Relaxed crystal structures

K2(SH)(SeH) (Pm), relaxed in r2SCAN+rVV10:
{"group": "Pm", "cell": {"a": 6.645, "b": 5.02, "c": 4.348, "beta": 101.46}, "sites": [["K", "1a", 0.5, 0, 0], ["K", "1b", -0.0193, 0.5, 0.5147], ["S", "1a", -0.0085, 0, 0.0031], ["Se", "1b", 0.4826, 0.5, 0.5024], ["H", "1a", 0.1257, 0, 0.2796], ["H", "1b", 0.3378, 0.5, 0.199]]}

Cs2(SH)(SeH) (Pm), relaxed in r2SCAN+rVV10:
{"group": "Pm", "cell": {"a": 7.31, "b": 5.521, "c": 4.788, "beta": 105.09}, "sites": [["Cs", "1a", 0.5, 0, 0], ["Cs", "1b", -0.0173, 0.5, 0.5339], ["S", "1a", -0.0027, 0, 0.0278], ["Se", "1b", 0.4779, 0.5, 0.4947], ["H", "1a", 0.1353, 0, 0.2768], ["H", "1b", 0.3292, 0.5, 0.2207]]}

CsRb(SH)(SeH) (Pm), relaxed in r2SCAN+rVV10:
{"group": "Pm", "cell": {"a": 7.121, "b": 5.498, "c": 4.602, "beta": 102.86}, "sites": [["Cs", "1a", 0.5, 0, 0], ["Rb", "1b", -0.0206, 0.5, 0.5236], ["S", "1a", -0.0064, 0, 0.0131], ["Se", "1b", 0.471, 0.5, 0.4976], ["H", "1a", 0.1253, 0, 0.2732], ["H", "1b", 0.3458, 0.5, 0.197]]}

K4SiSe2S2 (P21212), relaxed in r2SCAN+rVV10:
{"group": "P2_12_12", "cell": {"a": 8.397, "b": 8.414, "c": 7.644}, "sites": [["Si", "2a", 0, 0, 0.2599], ["S", "4c", 0.078, 0.1974, 0.4151], ["Se", "4c", 0.2092, 0.9165, 0.0894], ["K", "4c", 0.1973, 0.5751, 0.2921], ["K", "4c", 0.5783, 0.7946, 0.2231]]}

K6SeS2 (Immm), relaxed in r2SCAN:
{"group": "Immm", "cell": {"a": 5.302, "b": 15.892, "c": 7.502}, "sites": [["Se", "2a", 0, 0, 0], ["S", "4g", 0, 0.3325, 0], ["K", "4j", 0.5, 0, 0.2584], ["K", "8l", 0, 0.1698, 0.2542]]}

Cs2(SH)(SeH) (P42/m), relaxed in r2SCAN+rVV10:
{"group": "P4_2/m", "cell": {"a": 8.29, "c": 9.239}, "sites": [["Cs", "4i", 0, 0.5, 0.2642], ["Cs", "2e", 0, 0, 0.25], ["Cs", "2f", 0.5, 0.5, 0.25], ["S", "4j", 0.2473, 0.7529, 0], ["Se", "4j", 0.2489, 0.2573, 0], ["H", "4j", 0.2433, 0.5894, 0], ["H", "4j", 0.0699, 0.2571, 0]]}

Cs8(SH)4(SeH)3F (Pm), relaxed in r2SCAN+rVV10:
{"group": "Pm", "cell": {"a": 8.287, "b": 9.029, "c": 8.294, "beta": 90.28}, "sites": [["Cs", "2c", 0.99, 0.2453, 0.485], ["Cs", "2c", 0.9933, 0.2353, -0.0002], ["Cs", "2c", 0.4942, 0.2402, -0.017], ["Cs", "2c", 0.4966, 0.2545, 0.5022], ["F", "1a", 0.8983, 0, 0.2419], ["Se", "1a", 0.2794, 0, 0.2509], ["H", "1a", 0.0967, 0, 0.2476], ["S", "1a", 0.2399, 0, 0.7434], ["H", "1a", 0.2484, 0, 0.58], ["S", "1a", 0.7369, 0, 0.7378], ["H", "1a", 0.9001, 0, 0.7365], ["S", "1b", 0.239, 0.5, 0.2408], ["H", "1b", 0.4024, 0.5, 0.2351], ["S", "1b", 0.7528, 0.5, 0.7469], ["H", "1b", 0.5894, 0.5, 0.7517], ["Se", "1b", 0.7382, 0.5, 0.2399], ["H", "1b", 0.7434, 0.5, 0.0609], ["Se", "1b", 0.2444, 0.5, 0.7428], ["H", "1b", 0.2408, 0.5, 0.9217]]}

Cs8(SH)4(SeH)3(OH) (Pm), no spin, relaxed in r2SCAN+rVV10:
{"group": "Pm", "cell": {"a": 8.23, "b": 9.099, "c": 8.225, "beta": 90.15}, "sites": [["Cs", "2c", 0.99, 0.2586, 0.485], ["Cs", "2c", 0.9835, 0.2315, 0.0013], ["Cs", "2c", 0.4883, 0.2316, 0.9915], ["Cs", "2c", 0.481, 0.2581, 0.4942], ["O", "1a", 0.8534, 0, 0.2317], ["H", "1a", 0.7905, 0, 0.3306], ["S", "1a", 0.2561, 0, 0.2542], ["H", "1a", 0.0888, 0, 0.2569], ["S", "1a", 0.2361, 0, 0.7397], ["H", "1a", 0.2384, 0, 0.5748], ["Se", "1a", 0.7303, 0, 0.713], ["H", "1a", 0.9101, 0, 0.7218], ["S", "1b", 0.2342, 0.5, 0.236], ["H", "1b", 0.3988, 0.5, 0.2277], ["S", "1b", 0.742, 0.5, 0.7479], ["H", "1b", 0.5773, 0.5, 0.755], ["Se", "1b", 0.7299, 0.5, 0.2372], ["H", "1b", 0.7353, 0.5, 0.0563], ["Se", "1b", 0.2412, 0.5, 0.7491], ["H", "1b", 0.2358, 0.5, 0.9298]]}

Cs8(SH)3(SeH)3S·H2O (Pm), no spin, relaxed in r2SCAN+rVV10:
{"group": "Pm", "cell": {"a": 8.193, "b": 9.172, "c": 8.139, "beta": 89.16}, "sites": [["Cs", "2c", 0.998, 0.2739, 0.482], ["Cs", "2c", 0.9894, 0.2393, -0.014], ["Cs", "2c", 0.4755, 0.2243, 0.9828], ["Cs", "2c", 0.4752, 0.2472, 0.475], ["O", "1a", 0.8391, 0, 0.2583], ["H", "1a", 0.8038, 0, 0.3732], ["S", "1a", 0.2199, 0, 0.2466], ["H", "1a", 0.9638, 0, 0.261], ["S", "1a", 0.2293, 0, 0.7212], ["H", "1a", 0.2229, 0, 0.5522], ["Se", "1a", 0.74, 0, 0.6953], ["H", "1a", 0.9213, 0, 0.707], ["S", "1b", 0.2389, 0.5, 0.2213], ["H", "1b", 0.4047, 0.5, 0.2159], ["S", "1b", 0.7386, 0.5, 0.7382], ["H", "1b", 0.5731, 0.5, 0.7423], ["Se", "1b", 0.7278, 0.5, 0.2245], ["H", "1b", 0.7292, 0.5, 0.041], ["Se", "1b", 0.2475, 0.5, 0.7408], ["H", "1b", 0.2447, 0.5, 0.9241]]}

Cs12(HF)(SH)6(SeH)4Te (Pm), relaxed in r2SCAN+rVV10:
{"group": "Pm", "cell": {"a": 8.308, "b": 13.812, "c": 8.354, "beta": 90.04}, "sites": [["Cs", "2c", 0.985, 0.175, 0.488], ["Cs", "2c", 0.9859, 0.1672, 0.9738], ["Cs", "2c", 0.4849, 0.1581, 0.9699], ["Cs", "2c", 0.4865, 0.1657, 0.493], ["Cs", "1b", 0.9832, 0.5, 0.4811], ["Cs", "1b", 0.9833, 0.5, 0.9838], ["Cs", "1b", 0.4841, 0.5, 0.9862], ["Cs", "1b", 0.4835, 0.5, 0.479], ["F", "1a", 0.853, 0, 0.2286], ["Te", "1a", 0.2362, 0, 0.2373], ["H", "1a", -0.0237, 0, 0.2331], ["S", "1a", 0.228, 0, 0.7353], ["H", "1a", 0.2275, 0, 0.5717], ["S", "1a", 0.7348, 0, 0.7267], ["H", "1a", 0.8979, 0, 0.726], ["S", "2c", 0.229, 0.3356, 0.2301], ["H", "2c", 0.3917, 0.3291, 0.2287], ["S", "2c", 0.7374, 0.3361, 0.7343], ["H", "2c", 0.5743, 0.3362, 0.7359], ["Se", "2c", 0.729, 0.3272, 0.2329], ["H", "2c", 0.7298, 0.3297, 0.0554], ["Se", "2c", 0.2395, 0.3345, 0.7315], ["H", "2c", 0.2385, 0.3335, 0.9091]]}

Cs8(SH)4(SeH)3F (Pm), no spin, relaxed in r2SCAN+rVV10:
{"group": "Pm", "cell": {"a": 8.287, "b": 9.029, "c": 8.294, "beta": 90.31}, "sites": [["Cs", "2c", 0.995, 0.2452, 0.493], ["Cs", "2c", 0.9984, 0.2353, 1.0078], ["Cs", "2c", 0.4994, 0.2402, 0.9912], ["Cs", "2c", 0.5016, 0.2546, 0.5105], ["F", "1a", 0.9034, 0, 0.2495], ["Se", "1a", 0.2846, 0, 0.259], ["H", "1a", 1.1019, 0, 0.2555], ["S", "1a", 0.245, 0, 0.7514], ["H", "1a", 0.2534, 0, 0.5881], ["S", "1a", 0.7419, 0, 0.7459], ["H", "1a", 0.905, 0, 0.7446], ["S", "1b", 0.2442, 0.5, 0.2489], ["H", "1b", 0.4075, 0.5, 0.2432], ["S", "1b", 0.758, 0.5, 0.755], ["H", "1b", 0.5946, 0.5, 0.76], ["Se", "1b", 0.7434, 0.5, 0.248], ["H", "1b", 0.7485, 0.5, 0.069], ["Se", "1b", 0.2494, 0.5, 0.751], ["H", "1b", 0.2459, 0.5, 0.9299]]}
